Relaxed structures: InS

Biaxial strain was applied to InS in the (0001) plane. Positive strain is tensile. The atoms and the rest of the lattice relaxed, so that the only stress is the imposed one.

InS (R-3m), relaxed in LDA (SIESTA):
{"group": "R-3m", "cell": {"a": 3.844, "c": 23.665}, "sites": [["In", "6c", 0, 0, 0.0581], ["S", "6c", 0, 0, 0.2249]]}

InS (R-3m), -1% biaxial strain in the (0001) plane, relaxed in r2SCAN+D3(BJ) (VASP):
{"group": "R-3m", "cell": {"a": 3.837, "c": 24.607}, "sites": [["In", "6c", 0, 0, 0.0567], ["S", "6c", 0, 0, 0.2284]]}

InS (R-3m), -1% biaxial strain in the (0001) plane, relaxed in rev-vdW-DF2 (Quantum ESPRESSO):
{"group": "R-3m", "cell": {"a": 3.863, "c": 24.557}, "sites": [["In", "6c", 0, 0, 0.057], ["S", "6c", 0, 0, 0.2273]]}

InS (R-3m), -1% biaxial strain in the (0001) plane, relaxed in LDA (SIESTA):
{"group": "R-3m", "cell": {"a": 3.806, "c": 23.838}, "sites": [["In", "6c", 0, 0, 0.0576], ["S", "6c", 0, 0, 0.2248]]}

InS (R-3m), -2% biaxial strain in the (0001) plane, relaxed in r2SCAN+D3(BJ) (VASP):
{"group": "R-3m", "cell": {"a": 3.798, "c": 24.777}, "sites": [["In", "6c", 0, 0, 0.0563], ["S", "6c", 0, 0, 0.2283]]}

InS (R-3m), -2% biaxial strain in the (0001) plane, relaxed in rev-vdW-DF2 (Quantum ESPRESSO):
{"group": "R-3m", "cell": {"a": 3.824, "c": 24.721}, "sites": [["In", "6c", 0, 0, 0.0565], ["S", "6c", 0, 0, 0.2271]]}

InS (R-3m), -2% biaxial strain in the (0001) plane, relaxed in LDA (SIESTA):
{"group": "R-3m", "cell": {"a": 3.767, "c": 24.006}, "sites": [["In", "6c", 0, 0, 0.0572], ["S", "6c", 0, 0, 0.2246]]}

InS (R-3m), -3% biaxial strain in the (0001) plane, relaxed in r2SCAN+D3(BJ) (VASP):
{"group": "R-3m", "cell": {"a": 3.759, "c": 24.937}, "sites": [["In", "6c", 0, 0, 0.0559], ["S", "6c", 0, 0, 0.2281]]}

InS (R-3m), -3% biaxial strain in the (0001) plane, relaxed in rev-vdW-DF2 (Quantum ESPRESSO):
{"group": "R-3m", "cell": {"a": 3.785, "c": 24.877}, "sites": [["In", "6c", 0, 0, 0.0562], ["S", "6c", 0, 0, 0.2269]]}

InS (R-3m), -3% biaxial strain in the (0001) plane, relaxed in LDA (SIESTA):
{"group": "R-3m", "cell": {"a": 3.729, "c": 24.168}, "sites": [["In", "6c", 0, 0, 0.0568], ["S", "6c", 0, 0, 0.2244]]}

InS (R-3m), -3% biaxial strain in the (0001) plane, other dimensions held, relaxed in r2SCAN+D3(BJ) (VASP):
{"group": "R-3m", "cell": {"a": 3.759, "c": 24.438}, "sites": [["In", "6c", 0, 0, 0.0567], ["S", "6c", 0, 0, 0.2264]]}

InS (R-3m), -3% biaxial strain in the (0001) plane, other dimensions held, relaxed in rev-vdW-DF2 (Quantum ESPRESSO):
{"group": "R-3m", "cell": {"a": 3.785, "c": 24.383}, "sites": [["In", "6c", 0, 0, 0.057], ["S", "6c", 0, 0, 0.2253]]}

InS (R-3m), -3% biaxial strain in the (0001) plane, other dimensions held, relaxed in LDA (SIESTA):
{"group": "R-3m", "cell": {"a": 3.729, "c": 23.663}, "sites": [["In", "6c", 0, 0, 0.0577], ["S", "6c", 0, 0, 0.2228]]}
